Relaxed structures: amorphous SiO2/HfO2 with an oxide layer of 50% Ga and 50% Te

Each slab has the added oxide between SiO2 below and HfO2 above. Learned potentials melted, quenched and relaxed it. DFT then relaxed only its middle, for up to 12 steps.

A slab (Ga4Hf24O110Si24Te4), relaxed in r2SCAN:
166
Lattice="10.5 0 0 0 10.5 0 0 0 29" pbc="T T F"
O 7.792 6.409 5.141
O 5.131 6.697 5.249
O 9.318 0.576 5.255
O 4.4 3.028 5.331
O 6.5 4.325 5.294
O 0.735 9.336 5.279
O 9.634 3.344 5.425
O 1.735 3.892 5.516
O 2.828 7.731 5.538
O 7.236 1.981 5.58
O 10.344 5.91 5.632
Si 6.416 5.857 5.716
Si 8.843 1.992 5.915
Si 5.953 2.95 5.896
O 9.013 8.357 5.894
Si 0.259 4.372 6.035
Si 9.833 9.723 5.991
Si 9.035 6.769 6.096
Si 2.049 9.017 6.136
Si 3.193 3.701 6.244
O 2.794 10.474 6.244
Si 3.943 6.858 6.351
O 3.531 5.275 6.725
O 6.294 5.914 7.345
O 3.059 2.506 7.367
O 9.304 1.963 7.484
O 5.747 2.725 7.485
Si 2.815 0.906 7.596
O 4.352 7.884 7.588
O 1.593 8.544 7.619
O 9.842 10.011 7.591
O 0.318 4.396 7.663
O 8.743 6.346 7.669
Si 10.226 0.905 8.318
O 1.346 0.961 8.287
Si 7.461 5.685 8.447
O 3.918 0.04 8.481
O 7.516 4.09 8.764
Si 4.208 8.947 8.835
Si 6.33 2.983 8.961
O 1.439 6.349 9.03
Si 1.498 7.943 9.081
Si 0.555 4.987 9.17
O 6.874 1.638 9.701
O 9.789 1.089 9.826
O 5.092 3.534 9.849
O 2.933 8.381 9.78
O 5.493 8.85 9.776
O 7.414 6.444 9.871
O 0.339 8.697 9.883
O 9.757 5.421 10.027
O 1.34 3.903 10.076
Si 8.657 6.221 10.921
Si 6.905 1.268 11.3
Si 9.854 1.201 11.422
Si 4.777 3.381 11.443
Si 5.618 8.979 11.414
O 9.201 7.66 11.526
Si 10.429 8.721 11.466
Si 1.62 3.418 11.614
O 6.715 10.18 11.623
O 3.21 3.028 11.68
O 8.372 1.712 11.892
O 0.604 2.131 11.883
O 5.726 2.153 11.99
O 5.949 7.489 12.015
Ga 2.924 8.217 11.957
O 4.211 9.467 12.041
O 9.958 10.183 11.972
O 5.317 4.736 12.133
O 3.512 6.55 12.087
O 8.265 5.429 12.246
O 1.216 8.368 12.328
Si 4.998 6.264 12.615
O 1.316 4.562 12.702
Ga 8.629 6.46 13.726
O 10.369 6.555 14.117
O 5.104 6.165 14.247
O 7.465 7.763 14.213
Te 7.616 3.412 14.595
Te 0.955 5.079 14.597
O 2.346 6.302 14.848
O 7.71 5.331 14.971
Te 7.44 9.392 15.273
Ga 3.837 5.362 15.446
O 6.12 3.024 15.597
O 9.101 3.023 15.637
O 2.788 3.894 15.639
Te 1.135 10.457 15.564
O 9.194 8.906 15.737
O 2.262 9.005 15.736
Ga 6.415 6.503 15.754
O 5.87 8.385 15.889
O 2.287 1.276 16.116
O 5.18 5.348 16.717
O 0.485 4.525 17.331
O 7.408 9.804 17.35
O 0.503 9.936 17.347
Hf 2.15 3.071 17.39
O 7.555 7.187 17.436
O 0.377 2.012 17.578
O 7.569 2.027 17.639
O 7.645 4.54 17.553
O 0.558 7.391 17.638
O 3.994 7.403 17.644
O 4.086 9.918 17.633
O 4.116 2.423 17.696
Hf 5.964 3.33 17.732
Hf 9.293 3.336 17.826
Hf 9.307 8.505 17.804
Hf 2.37 8.617 17.835
Hf 5.666 8.681 17.979
O 2.56 4.774 18.676
Hf 0.663 5.857 18.953
Hf 0.521 0.718 19.11
Hf 7.546 0.693 19.1
Hf 4.043 0.852 19.06
Hf 7.605 5.888 19.066
Hf 4.117 5.966 19.08
O 5.748 4.765 19.227
O 9.278 10 19.171
O 9.405 4.793 19.306
O 2.215 10.026 19.271
O 2.236 2.052 19.438
O 5.841 10.087 19.4
O 5.839 2.075 19.513
O 2.307 7.232 19.532
O 5.851 7.316 19.511
O 9.225 7.296 19.478
O 9.287 2.053 19.555
O 0.553 0.908 21.185
O 4.05 0.909 21.185
O 7.551 0.91 21.187
O 0.553 6.16 21.177
O 4.053 6.161 21.177
O 7.554 6.161 21.179
O 0.553 3.435 21.375
O 4.05 3.435 21.372
O 7.551 3.437 21.375
O 0.552 8.687 21.375
O 4.058 8.688 21.374
O 7.556 8.689 21.371
Hf 2.301 2.318 21.667
Hf 5.8 2.321 21.664
Hf 9.301 2.32 21.666
Hf 2.305 7.572 21.658
Hf 5.806 7.572 21.658
Hf 9.303 7.572 21.66
Hf 0.554 4.908 22.762
Hf 4.052 4.908 22.76
Hf 7.553 4.908 22.762
Hf 0.553 10.155 22.769
Hf 4.055 10.155 22.768
Hf 7.554 10.156 22.768
O 2.3 0.948 23.143
O 5.798 0.953 23.141
O 9.305 0.951 23.141
O 2.301 6.201 23.13
O 5.803 6.204 23.132
O 9.305 6.201 23.134
O 2.303 3.758 23.192
O 5.8 3.763 23.186
O 9.302 3.76 23.19
O 2.305 9.006 23.188
O 5.808 9.009 23.19
O 9.301 9.007 23.193

A slab (Ga4Hf24O110Si24Te4), relaxed in r2SCAN:
166
Lattice="10.5 0 0 0 10.5 0 0 0 29" pbc="T T F"
O 3.676 7.601 5.011
O 3.082 10.198 5.144
O 5.307 5.463 5.226
O 2.122 2.226 5.307
O 2.661 4.949 5.301
O 0.123 4.007 5.503
O 5.762 9.239 5.518
Si 3.829 6.07 5.608
O 0.396 0.261 5.735
Si 4.127 9.036 5.69
O 7.866 4.524 5.76
O 7.292 7.121 5.751
O 8.358 9.813 5.814
Si 1.979 0.696 5.883
O 8.884 2.026 5.861
Si 1.704 3.715 5.864
Si 6.698 5.622 6.107
Si 9.169 3.607 6.185
Si 7.172 8.71 6.184
Si 9.377 0.523 6.313
O 3.804 6.419 7.191
O 4.008 9.13 7.306
O 2.336 0.606 7.478
O 1.901 3.538 7.467
O 6.119 5.39 7.659
O 9.402 3.874 7.77
O 7.287 8.563 7.817
O 9.405 0.626 7.94
O 8.967 6.445 8.054
Si 3.455 10.267 8.302
Si 4.685 5.792 8.382
Si 9.754 5.168 8.675
O 0.86 5.498 8.727
Si 8.414 7.812 8.728
O 4.608 0.813 8.825
Si 2.016 4.34 8.841
O 3.583 4.756 9.034
O 9.643 8.825 9.009
Si 9.637 10.407 9.36
O 5.092 6.777 9.596
O 2.883 9.432 9.562
O 1.499 3.403 10.047
O 0.492 0.308 10.141
O 9.153 4.758 10.073
O 7.948 7.362 10.228
O 8.46 0.304 10.382
Si 4.851 1.286 10.392
O 6.382 1.679 10.537
O 4.09 2.626 10.915
Si 3.308 9.361 11.12
Si 4.903 6.749 11.212
O 4.469 10.486 11.314
Si 7.7 1.326 11.367
O 8.425 2.75 11.64
Si 1.312 3.361 11.648
Si 8.997 4.252 11.574
O 4.663 5.222 11.647
O 3.75 7.858 11.56
Si 0.809 0.314 11.744
Si 7.769 6.989 11.796
O 6.193 7.26 12.044
O 2.033 9.765 12.026
O 1.257 1.823 12.118
Si 4.102 3.762 12.111
O 0.003 4.174 12.173
O 8.113 5.443 12.222
O 2.528 4.106 12.379
O 10.086 10.389 12.676
O 7.332 0.602 12.771
O 8.658 7.946 12.756
O 4.832 3.222 13.415
Te 9.941 8.702 13.938
Si 7.789 0.638 14.317
O 8.534 2.078 14.58
O 8.661 9.822 14.776
O 2.523 2.783 14.973
Te 0.748 3.212 15.046
Te 4.076 7.857 14.969
Ga 4.301 3.399 15.152
O 5.745 7.197 15.345
O 6.614 0.726 15.41
O 9.016 4.435 15.419
O 9.765 7.519 15.475
O 6.374 3.967 15.568
O 4.327 9.599 15.563
O 1.038 5.041 15.709
O 4.066 5.121 15.86
Te 7.941 3.079 16.14
Ga 5.852 5.624 16.56
O 3.199 7.429 16.626
O 4.351 2.295 16.661
O 0.211 2.456 16.666
Hf 9.727 5.89 16.652
Hf 5.206 0.494 16.806
Ga 2.501 5.537 16.822
O 7.611 6.26 16.887
O 1.19 6.383 17.95
O 5.52 6.922 18.124
O 5.941 9.392 18.126
O 3.793 0.046 18.22
O 2.607 4.243 18.201
O 9.502 4.391 18.158
Hf 7.438 7.84 18.21
O 5.567 4.409 18.261
O 9.293 6.865 18.419
Hf 3.977 8.342 18.45
O 9.11 9.27 18.42
O 5.955 1.587 18.483
Ga 0.025 2.848 18.571
O 2.034 8.993 18.567
Hf 4.218 2.968 18.672
Hf 0.325 8.108 18.958
O 1.379 1.72 19.097
O 9.076 1.841 19.096
O 3.613 6.763 19.701
Hf 2.341 0.249 19.797
Hf 9.102 0.146 19.893
Hf 5.517 0.237 19.88
Hf 9.087 5.415 19.924
Hf 2.052 5.453 19.866
Hf 5.638 5.619 19.868
O 7.335 6.892 19.937
O 3.953 1.58 20.203
O 0.374 4.174 20.301
O 3.969 4.289 20.375
O 7.384 4.403 20.387
O 0.447 6.787 20.395
O 4.059 9.336 20.364
O 0.404 9.709 20.363
O 7.33 9.854 20.38
O 2.163 0.202 22.024
O 5.663 0.205 22.018
O 9.154 0.204 22.021
O 2.165 5.454 22.029
O 5.667 5.457 22.03
O 9.156 5.455 22.032
O 2.168 2.925 22.217
O 5.664 2.928 22.223
O 9.163 2.929 22.22
O 2.166 8.175 22.22
O 5.669 8.175 22.223
O 9.165 8.175 22.22
Hf 0.416 4.042 22.509
Hf 3.916 4.042 22.511
Hf 7.414 4.045 22.514
Hf 0.415 9.29 22.505
Hf 3.918 9.289 22.504
Hf 7.416 9.291 22.504
Hf 2.165 1.453 23.607
Hf 5.664 1.451 23.607
Hf 9.162 1.454 23.606
Hf 2.167 6.705 23.612
Hf 5.668 6.704 23.617
Hf 9.165 6.705 23.616
O 0.408 0.158 23.977
O 3.917 0.155 23.977
O 7.41 0.158 23.978
O 0.416 2.598 24.029
O 3.913 2.597 24.036
O 7.414 2.6 24.036
O 0.417 5.408 23.984
O 3.916 5.407 23.986
O 7.413 5.408 23.994
O 3.917 7.85 24.034
O 0.416 7.851 24.035
O 7.418 7.853 24.039

A slab (Ga4Hf24O110Si24Te4), relaxed in r2SCAN:
166
Lattice="10.5 0 0 0 10.5 0 0 0 29" pbc="T T F"
O 2.317 4.683 5.045
O 4.77 3.497 5.239
O 10.159 4.002 5.208
O 4.715 6.122 5.316
O 7.372 3.883 5.598
Si 3.841 4.795 5.638
O 1.594 2.268 5.819
Si 1.159 3.825 5.834
O 6.919 7.622 5.85
O 6.469 1.469 6.071
Si 6.066 3.047 6.122
O 2.811 0.039 6.191
Si 8.874 3.632 6.159
O 8.157 9.908 6.192
Si 5.41 7.195 6.326
O 4.389 8.449 6.394
O 8.982 2.022 6.453
O 9.612 7.793 6.606
Si 7.846 0.887 6.748
Si 8.081 8.376 6.733
Si 2.26 1.358 6.968
Si 3.17 9.232 7.085
O 3.602 4.779 7.237
O 1.856 8.238 7.251
O 1.033 4.197 7.421
O 8.996 4.578 7.482
O 5.712 3.369 7.694
Si 0.318 7.854 7.727
O 3.384 2.216 7.78
O 5.585 6.609 7.841
O 1.217 0.791 8.071
Si 4.162 3.597 8.179
O 7.768 0.681 8.334
Si 10.361 4.846 8.335
O 7.567 8.204 8.293
O 0.245 6.421 8.501
O 3.718 9.927 8.461
O 10.392 9.069 8.703
Si 6.38 7.358 9.019
Si 0.634 10.382 9.31
O 5.612 0.884 9.545
Si 7.119 1.477 9.609
O 7.325 3.116 9.564
Si 4.788 9.995 9.681
O 3.974 3.832 9.756
O 0.03 4.239 9.812
O 5.569 8.551 9.784
O 6.68 6.033 9.892
O 10.121 0.784 10.136
Si 7.022 4.51 10.403
O 1.638 9.77 10.45
O 7.762 1.005 11.016
O 8.407 4.915 11.097
O 4.08 10.184 11.109
Si 9.854 4.226 11.279
Si 4.313 3.763 11.354
O 5.901 4.056 11.442
Si 9.316 1.187 11.479
O 9.7 2.725 11.725
Si 2.597 9.979 11.723
O 3.994 2.383 12.11
O 3.557 4.96 12.134
O 10.412 5.187 12.475
O 2.173 0.728 12.661
O 2.853 8.657 12.69
O 9.615 0.428 12.845
O 5.065 6.803 13.213
Te 8.977 6.243 13.321
Si 3.237 1.759 13.435
Si 4.164 5.447 13.57
Te 4.584 8.617 13.579
O 7.584 5.071 13.682
O 5.091 4.181 14.087
O 4.206 0.722 14.278
O 2.514 2.872 14.312
O 10.208 2.95 14.339
O 3.064 5.889 14.603
Te 10.326 1.101 14.656
O 9.725 6.087 14.984
Te 6.633 3.951 15.181
O 8.519 0.912 15.326
O 3.939 8.436 15.283
O 8.707 8.726 15.307
Ga 1.204 3.64 15.407
O 1.128 8.168 15.784
Ga 4.946 0.545 15.962
Ga 9.925 7.599 16.061
O 6.436 9.804 16.107
Si 8.092 9.995 16.099
O 6.131 5.385 16.205
Hf 2.626 7.021 16.199
O 5.742 2.167 16.314
O 0.812 2.034 16.367
O 1.349 5.249 16.372
O 8.797 10.077 17.559
O 4.199 10.456 17.572
O 4.29 7.099 17.731
O 9.72 6.987 17.793
O 7.174 3.805 18.106
O 9.912 3.751 18.096
O 4.624 3.857 18.119
O 6.944 7.303 18.103
O 1.738 7.316 18.193
Hf 5.766 8.986 18.243
O 1.406 0.066 18.288
O 1.905 3.679 18.283
Hf 5.836 5.521 18.316
Hf 0.67 2.06 18.367
Hf 5.877 2.232 18.391
Hf 0.587 5.385 18.403
O 6.586 0.313 18.499
Ga 0.701 8.895 18.728
Hf 3.135 0.18 19.509
O 9.562 1.74 19.531
Hf 8.453 7.209 19.537
Hf 8.321 0.125 19.552
Hf 8.528 3.731 19.606
Hf 3.256 7.204 19.634
O 4.339 1.864 19.66
Hf 3.314 3.743 19.656
O 9.664 8.936 19.712
O 4.399 8.971 19.689
O 9.652 5.529 19.872
O 4.449 5.581 19.877
O 1.907 5.498 20.043
O 7.136 5.487 20.004
O 7.117 8.896 20.033
O 1.9 1.913 20.07
O 7.15 2.11 20.089
O 1.954 8.925 20.14
O 3.063 0.213 21.725
O 8.314 0.206 21.733
O 3.061 3.715 21.729
O 8.312 3.712 21.733
O 3.057 7.222 21.727
O 8.309 7.211 21.732
O 0.537 0.214 21.92
O 5.788 0.213 21.926
O 0.536 3.715 21.921
O 5.788 3.713 21.927
O 0.532 7.216 21.921
O 5.783 7.213 21.924
Hf 1.653 1.964 22.21
Hf 6.903 1.962 22.219
Hf 1.65 5.467 22.212
Hf 6.9 5.465 22.217
Hf 1.652 8.965 22.209
Hf 6.902 8.963 22.217
Hf 4.316 0.212 23.311
Hf 9.571 0.21 23.313
Hf 4.316 3.712 23.314
Hf 9.568 3.712 23.314
Hf 4.313 7.215 23.312
Hf 9.566 7.213 23.313
O 0.217 1.962 23.734
O 3.025 1.966 23.682
O 5.465 1.962 23.739
O 8.277 1.965 23.688
O 0.215 5.464 23.736
O 3.021 5.469 23.683
O 5.462 5.464 23.739
O 8.275 5.465 23.687
O 0.217 8.963 23.736
O 3.024 8.969 23.683
O 5.464 8.961 23.739
O 8.275 8.962 23.689

A slab (Ga4Hf24O110Si24Te4), relaxed in r2SCAN:
166
Lattice="10.5 0 0 0 10.5 0 0 0 29" pbc="T T F"
O 1.498 8.148 5.018
O 4.139 8.991 5.148
O 9.318 9.075 5.12
O 3.448 6.298 5.438
O 6.758 9.815 5.388
Si 2.994 7.885 5.621
Si 0.307 8.926 5.809
O 0.81 10.486 5.913
Si 8.231 9.89 6.046
Si 5.265 9.789 6.074
O 5.073 0.924 6.249
O 8.931 0.849 6.438
O 4.364 3.748 6.479
O 0.397 2.699 6.691
Si 3.603 5.219 6.699
Si 0.012 1.104 6.801
Si 4.455 2.186 7.086
O 2.082 4.79 7.13
O 2.825 8.132 7.229
O 10.45 8.149 7.228
O 2.952 1.601 7.284
O 5.263 8.869 7.452
O 8.076 9.159 7.479
Si 1.056 3.74 7.799
O 4.382 6.175 7.807
O 8.307 6.559 7.899
Si 4.171 7.804 8.088
Si 9.045 8.014 8.057
O 0.596 0.721 8.299
O 5.297 2.321 8.485
Si 2.056 1.378 8.617
O 6.665 4.502 8.6
O 10.365 4.466 8.606
O 1.8 2.922 9.029
Si 7.49 5.807 9.075
Si 6.266 3.142 9.485
O 2.901 0.411 9.589
O 3.833 8.281 9.58
O 8.885 8.314 9.648
O 6.546 7.023 9.666
O 6.675 9.788 9.894
O 7.326 1.962 9.958
Si 10.157 5.107 10.123
O 8.551 5.325 10.204
Si 7.33 8.342 10.222
O 1.365 8.977 10.32
Si 2.912 9.434 10.269
O 0.339 6.564 10.403
Si 6.979 0.612 10.814
O 5.655 3.658 10.892
O 0.131 4.157 11.337
Si 0.689 7.882 11.306
O 5.6 0.869 11.642
O 3.584 9.618 11.721
O 8.235 0.186 11.782
O 7.462 8.197 11.824
O 9.996 8.585 12.169
O 1.887 7.454 12.322
Si 5.826 4.094 12.453
Si 8.543 9.237 12.511
Si 4.453 0.191 12.566
O 7.278 4.804 12.581
O 4.499 4.974 12.716
Si 0.541 3.918 12.896
O 3.344 1.286 13.094
O 0.91 2.357 13.066
O 1.875 4.754 13.289
O 5.847 2.88 13.569
Te 8.471 5.83 13.721
Si 1.878 1.314 13.846
O 9.739 4.329 13.842
O 5.08 9.892 13.798
Si 3.359 5.065 13.863
O 1.111 10.364 13.977
Te 2.462 8.142 14.051
O 8.165 9.259 14.065
O 3.469 6.57 14.472
O 0.922 7.291 14.643
Ga 6.559 9.75 14.812
O 6.961 5.972 14.881
O 3.727 4.024 15.052
Te 4.983 2.537 15.252
O 2.039 1.645 15.43
O 6.653 0.918 15.586
O 9.211 6.415 15.78
Hf 0.75 0.155 16.04
O 9.73 1.399 16.148
Ga 7.562 7.11 16.234
Ga 0.151 7.472 16.231
O 6.388 8.572 16.237
O 6.112 3.538 16.327
O 2.198 9.112 16.343
O 9.788 9.118 16.435
Ga 8.065 1.162 16.647
O 7.886 2.415 18.043
O 7.86 7.644 18.048
O 0.741 7.688 18.023
O 4.293 2.444 18.093
O 0.44 5.12 18.085
O 4.32 7.725 18.087
O 4.368 10.218 18.146
O 7.839 10.306 18.103
O 7.799 4.945 18.205
O 0.797 10.328 18.205
O 0.778 2.562 18.275
O 4.415 4.967 18.261
Hf 2.641 8.923 18.304
Hf 5.982 8.904 18.325
Te 2.65 3.627 18.389
Hf 6.075 3.712 18.386
Hf 9.567 3.713 18.538
Hf 9.539 8.975 18.489
Hf 0.751 6.311 19.639
Hf 4.351 1.032 19.668
Hf 0.806 1.141 19.74
Hf 7.79 6.296 19.716
Hf 4.323 6.372 19.667
Hf 7.801 1.099 19.753
O 6.087 2.227 19.848
O 2.511 7.422 19.792
O 6.088 7.49 19.833
O 2.625 2.273 19.879
O 9.543 7.474 19.914
O 9.51 2.241 20.009
O 2.493 4.875 20.028
O 2.58 10.221 20.088
O 6.101 10.177 20.097
O 9.546 10.212 20.14
O 9.527 4.913 20.194
O 6.099 4.957 20.167
O 0.813 0.822 21.818
O 4.298 0.815 21.812
O 7.818 0.817 21.817
O 0.815 6.072 21.812
O 4.314 6.068 21.816
O 7.796 6.07 21.817
O 0.808 3.549 22.015
O 4.307 3.538 21.999
O 7.803 3.544 22.005
O 0.813 8.795 22.005
O 4.311 8.791 22.007
O 7.814 8.795 22.015
Hf 2.561 4.662 22.296
Hf 6.053 4.664 22.3
Hf 9.555 4.66 22.298
Hf 2.562 9.912 22.298
Hf 6.061 9.906 22.296
Hf 9.565 9.913 22.304
Hf 0.809 2.076 23.401
Hf 4.305 2.075 23.393
Hf 7.806 2.078 23.395
Hf 0.813 7.328 23.395
Hf 4.31 7.324 23.399
Hf 7.809 7.324 23.401
O 2.557 0.784 23.773
O 6.056 0.784 23.76
O 9.563 0.785 23.775
O 2.562 3.226 23.824
O 6.053 3.224 23.824
O 9.551 3.225 23.823
O 2.562 6.035 23.767
O 6.055 6.032 23.778
O 9.558 6.034 23.764
O 2.56 8.476 23.825
O 6.06 8.474 23.826
O 9.565 8.474 23.827

A slab (Ga4Hf24O110Si24Te4), relaxed in r2SCAN:
166
Lattice="10.5 0 0 0 10.5 0 0 0 29" pbc="T T F"
O 9.98 6.447 5.09
O 8.835 9.25 5.111
O 1.002 4.284 5.436
O 8.344 1.584 5.518
Si 9.176 7.733 5.729
O 8.813 4.104 5.832
O 4.013 0.08 5.892
O 3.7 4.014 5.854
Si 10.143 5.045 5.931
O 7.734 7.048 5.921
O 5.351 8.254 5.885
Si 8.335 0.041 6.04
O 2.123 1.965 5.957
O 6.27 3.27 6.102
Si 2.203 3.553 6.262
O 1.362 9.98 6.316
Si 7.845 2.907 6.353
O 6.756 10.362 6.379
Si 2.582 0.539 6.544
O 5.545 5.747 6.472
Si 5.262 9.753 6.508
Si 6.294 7.138 6.602
Si 5.084 4.227 6.67
O 10.095 8.07 7.026
O 9.394 0.018 7.295
Si 0.196 9.522 7.381
O 10.331 5.324 7.533
O 1.98 3.914 7.85
O 7.871 2.614 7.968
O 2.798 0.661 8.144
O 6.611 7.559 8.149
O 4.989 9.603 8.095
O 4.756 4.007 8.24
Si 0.583 4.335 8.58
O 10.26 2.956 8.752
O 0.914 9.46 8.83
O 6.898 5.14 9.107
Si 5.93 8.714 9.106
Si 8.789 2.559 9.313
Si 2.134 10.383 9.427
Si 5.593 4.234 9.533
O 7.052 9.656 9.799
O 0.799 5.051 10.021
O 8.59 1.206 10.146
O 6.016 2.783 10.073
O 3.171 9.493 10.237
O 5.132 7.952 10.279
Te 8.213 5.589 10.404
O 1.587 0.949 10.485
O 8.576 3.742 10.478
O 4.764 4.96 10.704
Si 7.609 0.163 10.949
Si 4.021 8.624 11.303
O 3.846 2.032 11.363
Si 5.439 2.226 11.492
Si 1.01 4.624 11.609
O 6.409 0.965 11.725
Si 2.248 1.778 11.714
O 1.231 3.049 11.681
O 6.974 5.69 11.786
O 3.027 7.525 11.927
O 8.402 9.868 12.082
Si 5.516 4.986 12.158
O 10.141 5.155 12.327
O 2.278 5.194 12.374
O 4.75 9.406 12.475
O 5.732 3.425 12.593
O 9.095 7.431 12.661
Si 3.133 6.381 13.057
O 2.259 1.143 13.165
O 4.69 5.874 13.167
Si 9.257 9.011 13.173
O 0.271 9.543 13.188
Si 9.438 6.069 13.53
O 8.139 5.2 13.958
Ga 1.396 10.458 14.267
Te 4.73 10.171 14.44
O 2.634 6.689 14.522
O 2.953 9.475 14.618
O 8.702 9.044 14.697
O 10.285 6.488 14.807
Te 7.568 3.823 15.232
O 5.094 8.5 15.29
O 1.159 0.946 15.813
O 5.997 4.537 15.784
Hf 2.981 7.815 16.113
Hf 9.589 7.884 16.084
O 4.462 0.594 16.161
O 0.987 8.738 16.224
Te 2.597 2.607 16.311
O 7.801 6.964 16.512
O 8.713 4.349 16.593
Ga 6.151 7.717 16.735
O 1.195 3.76 16.798
O 4.561 6.735 16.902
O 3.712 3.599 17.634
O 6.42 9.388 17.599
Hf 0.923 10.331 17.612
O 9.464 9.245 17.702
O 3.055 9.262 17.715
O 2.259 6.686 17.77
O 2.516 1.406 17.869
O 9.95 6.69 17.887
Hf 4.72 0.008 18.104
O 9.842 1.158 18.133
O 6.423 1.331 18.056
Hf 8.14 5.575 18.194
Hf 0.877 5.181 18.265
Hf 8.072 0.142 18.416
Hf 4.818 5.283 18.431
O 6.647 4.254 18.561
O 6.392 6.787 18.592
O 9.655 4.185 18.997
Hf 2.779 7.914 19.44
O 1.055 9.204 19.362
Ga 9.946 2.446 19.62
Hf 6.204 2.617 19.598
Hf 2.88 2.68 19.578
O 1.819 4.264 19.623
Hf 9.859 7.986 19.579
O 4.699 9.026 19.601
O 4.564 1.262 19.846
Ga 6.364 8.217 19.797
O 7.99 9.22 19.839
O 4.602 3.827 19.95
O 4.174 6.45 19.918
O 8.104 1.593 19.987
O 8.415 6.538 20.021
O 1.008 6.725 20.017
O 1.097 1.61 20.052
O 2.839 2.551 21.658
O 6.343 2.555 21.66
O 9.84 2.552 21.654
O 2.854 7.805 21.665
O 6.349 7.806 21.67
O 9.845 7.801 21.667
O 9.845 0.027 21.849
O 2.845 0.028 21.855
O 6.346 0.032 21.861
O 2.845 5.281 21.853
O 6.345 5.282 21.86
O 9.845 5.28 21.853
Hf 1.094 1.146 22.139
Hf 4.594 1.147 22.146
Hf 8.096 1.147 22.143
Hf 1.096 6.397 22.148
Hf 4.597 6.398 22.152
Hf 8.097 6.4 22.153
Hf 2.841 3.811 23.239
Hf 6.343 3.812 23.244
Hf 9.843 3.81 23.238
Hf 2.846 9.063 23.247
Hf 9.847 9.065 23.245
Hf 6.347 9.064 23.251
O 1.092 2.521 23.608
O 4.592 2.521 23.613
O 8.094 2.523 23.612
O 1.099 7.772 23.617
O 4.597 7.774 23.622
O 8.097 7.773 23.625
O 1.094 4.961 23.668
O 4.591 4.96 23.675
O 8.096 4.962 23.673
O 1.093 10.214 23.671
O 4.593 10.214 23.675
O 8.1 10.215 23.672
